Relaxed structures: Nb6PtAl

In Nb6PtAl, every Nb atom was replaced by Ti, V or W. Each began in the structure of Nb6PtAl, and the atoms and the lattice relaxed within its symmetry.

Nb6PtAl (Pm-3), relaxed in AM05 (VASP):
{"group": "Pm-3", "cell": {"a": 5.148}, "sites": [["Al", "1b", 0.5, 0.5, 0.5], ["Nb", "6f", 0, 0.5, 0.2478], ["Pt", "1a", 0, 0, 0]]}

Nb6PtAl (Pm-3), relaxed in optPBE-vdW (VASP):
{"group": "Pm-3", "cell": {"a": 5.2}, "sites": [["Al", "1b", 0.5, 0.5, 0.5], ["Nb", "6f", 0, 0.5, 0.2486], ["Pt", "1a", 0, 0, 0]]}

Nb6PtAl (Pm-3), relaxed in HSE12s (our DFT code):
{"group": "Pm-3", "cell": {"a": 5.153}, "sites": [["Al", "1b", 0.5, 0.5, 0.5], ["Nb", "6f", 0, 0.5, 0.2488], ["Pt", "1a", 0, 0, 0]]}

Nb6PtAl (Pm-3), relaxed in LDA (SIESTA):
{"group": "Pm-3", "cell": {"a": 5.107}, "sites": [["Al", "1b", 0.5, 0.5, 0.5], ["Nb", "6f", 0, 0.5, 0.2483], ["Pt", "1a", 0, 0, 0]]}

Ti6PtAl (Pm-3), relaxed in PBEsol (our DFT code):
{"group": "Pm-3", "cell": {"a": 5.014}, "sites": [["Al", "1b", 0.5, 0.5, 0.5], ["Pt", "1a", 0, 0, 0], ["Ti", "6f", 0, 0.5, 0.2457]]}

Ti6PtAl (Pm-3), relaxed in AM05 (VASP):
{"group": "Pm-3", "cell": {"a": 5.011}, "sites": [["Al", "1b", 0.5, 0.5, 0.5], ["Pt", "1a", 0, 0, 0], ["Ti", "6f", 0, 0.5, 0.2457]]}

Ti6PtAl (Pm-3), relaxed in optPBE-vdW (VASP):
{"group": "Pm-3", "cell": {"a": 5.081}, "sites": [["Al", "1b", 0.5, 0.5, 0.5], ["Pt", "1a", 0, 0, 0], ["Ti", "6f", 0, 0.5, 0.2465]]}

Ti6PtAl (Pm-3), relaxed in r2SCAN+SOC (our DFT code):
{"group": "Pm-3", "cell": {"a": 5.059}, "sites": [["Al", "1b", 0.5, 0.5, 0.5], ["Pt", "1a", 0, 0, 0], ["Ti", "6f", 0, 0.5, 0.2443]]}

Ti6PtAl (Pm-3), relaxed in HSE06 (our DFT code):
{"group": "Pm-3", "cell": {"a": 5.059}, "sites": [["Al", "1b", 0.5, 0.5, 0.5], ["Pt", "1a", 0, 0, 0], ["Ti", "6f", 0, 0.5, 0.243]]}

Ti6PtAl (Pm-3), relaxed in HSE12s (our DFT code):
{"group": "Pm-3", "cell": {"a": 5.058}, "sites": [["Al", "1b", 0.5, 0.5, 0.5], ["Pt", "1a", 0, 0, 0], ["Ti", "6f", 0, 0.5, 0.2435]]}

V6PtAl (Pm-3), relaxed in AM05 (VASP):
{"group": "Pm-3", "cell": {"a": 4.746}, "sites": [["Al", "1b", 0.5, 0.5, 0.5], ["Pt", "1a", 0, 0, 0], ["V", "6f", 0, 0.5, 0.2485]]}

V6PtAl (Pm-3), relaxed in optPBE-vdW (VASP):
{"group": "Pm-3", "cell": {"a": 4.81}, "sites": [["Al", "1b", 0.5, 0.5, 0.5], ["Pt", "1a", 0, 0, 0], ["V", "6f", 0, 0.5, 0.2497]]}

V6PtAl (Pm-3), relaxed in r2SCAN+SOC (our DFT code):
{"group": "Pm-3", "cell": {"a": 4.776}, "sites": [["Al", "1b", 0.5, 0.5, 0.5], ["Pt", "1a", 0, 0, 0], ["V", "6f", 0, 0.5, 0.2482]]}

V6PtAl (Pm-3), relaxed in HSE06 (our DFT code):
{"group": "Pm-3", "cell": {"a": 4.754}, "sites": [["Al", "1b", 0.5, 0.5, 0.5], ["Pt", "1a", 0, 0, 0], ["V", "6f", 0, 0.5, 0.248]]}

V6PtAl (Pm-3), relaxed in HSE12s (our DFT code):
{"group": "Pm-3", "cell": {"a": 4.743}, "sites": [["Al", "1b", 0.5, 0.5, 0.5], ["Pt", "1a", 0, 0, 0], ["V", "6f", 0, 0.5, 0.2473]]}

W6PtAl (Pm-3), relaxed in AM05 (VASP):
{"group": "Pm-3", "cell": {"a": 4.945}, "sites": [["Al", "1b", 0.5, 0.5, 0.5], ["Pt", "1a", 0, 0, 0], ["W", "6f", 0, 0.5, 0.2536]]}

W6PtAl (Pm-3), relaxed in optPBE-vdW (VASP):
{"group": "Pm-3", "cell": {"a": 5.033}, "sites": [["Al", "1b", 0.5, 0.5, 0.5], ["Pt", "1a", 0, 0, 0], ["W", "6f", 0, 0.5, 0.2535]]}

W6PtAl (Pm-3), relaxed in r2SCAN+SOC (our DFT code):
{"group": "Pm-3", "cell": {"a": 4.99}, "sites": [["Al", "1b", 0.5, 0.5, 0.5], ["Pt", "1a", 0, 0, 0], ["W", "6f", 0, 0.5, 0.2532]]}

W6PtAl (Pm-3), relaxed in HSE06 (our DFT code):
{"group": "Pm-3", "cell": {"a": 4.977}, "sites": [["Al", "1b", 0.5, 0.5, 0.5], ["Pt", "1a", 0, 0, 0], ["W", "6f", 0, 0.5, 0.2538]]}

W6PtAl (Pm-3), relaxed in HSE12s (our DFT code):
{"group": "Pm-3", "cell": {"a": 4.969}, "sites": [["Al", "1b", 0.5, 0.5, 0.5], ["Pt", "1a", 0, 0, 0], ["W", "6f", 0, 0.5, 0.2538]]}

W6PtAl (Pm-3), relaxed in LDA (SIESTA):
{"group": "Pm-3", "cell": {"a": 4.947}, "sites": [["Al", "1b", 0.5, 0.5, 0.5], ["Pt", "1a", 0, 0, 0], ["W", "6f", 0, 0.5, 0.253]]}

W6PtAl (Pm-3), held on the lattice of Nb6PtAl, relaxed in r2SCAN (our DFT code):
{"group": "Pm-3", "cell": {"a": 5.176}, "sites": [["Al", "1b", 0.5, 0.5, 0.5], ["Pt", "1a", 0, 0, 0], ["W", "6f", 0, 0.5, 0.2537]]}

W6PtAl (Pm-3), held on the lattice of Nb6PtAl, relaxed in PBEsol (our DFT code):
{"group": "Pm-3", "cell": {"a": 5.136}, "sites": [["Al", "1b", 0.5, 0.5, 0.5], ["Pt", "1a", 0, 0, 0], ["W", "6f", 0, 0.5, 0.2533]]}

W6PtAl (Pm-3), held on the lattice of Nb6PtAl, relaxed in AM05 (VASP):
{"group": "Pm-3", "cell": {"a": 5.148}, "sites": [["Al", "1b", 0.5, 0.5, 0.5], ["Pt", "1a", 0, 0, 0], ["W", "6f", 0, 0.5, 0.2537]]}

W6PtAl (Pm-3), held on the lattice of Nb6PtAl, relaxed in optPBE-vdW (VASP):
{"group": "Pm-3", "cell": {"a": 5.2}, "sites": [["Al", "1b", 0.5, 0.5, 0.5], ["Pt", "1a", 0, 0, 0], ["W", "6f", 0, 0.5, 0.2538]]}

W6PtAl (Pm-3), held on the lattice of Nb6PtAl, relaxed in r2SCAN+SOC (our DFT code):
{"group": "Pm-3", "cell": {"a": 5.176}, "sites": [["Al", "1b", 0.5, 0.5, 0.5], ["Pt", "1a", 0, 0, 0], ["W", "6f", 0, 0.5, 0.2531]]}

W6PtAl (Pm-3), held on the lattice of Nb6PtAl, relaxed in HSE06 (our DFT code):
{"group": "Pm-3", "cell": {"a": 5.156}, "sites": [["Al", "1b", 0.5, 0.5, 0.5], ["Pt", "1a", 0, 0, 0], ["W", "6f", 0, 0.5, 0.2537]]}

W6PtAl (Pm-3), held on the lattice of Nb6PtAl, relaxed in HSE12s (our DFT code):
{"group": "Pm-3", "cell": {"a": 5.153}, "sites": [["Al", "1b", 0.5, 0.5, 0.5], ["Pt", "1a", 0, 0, 0], ["W", "6f", 0, 0.5, 0.2536]]}
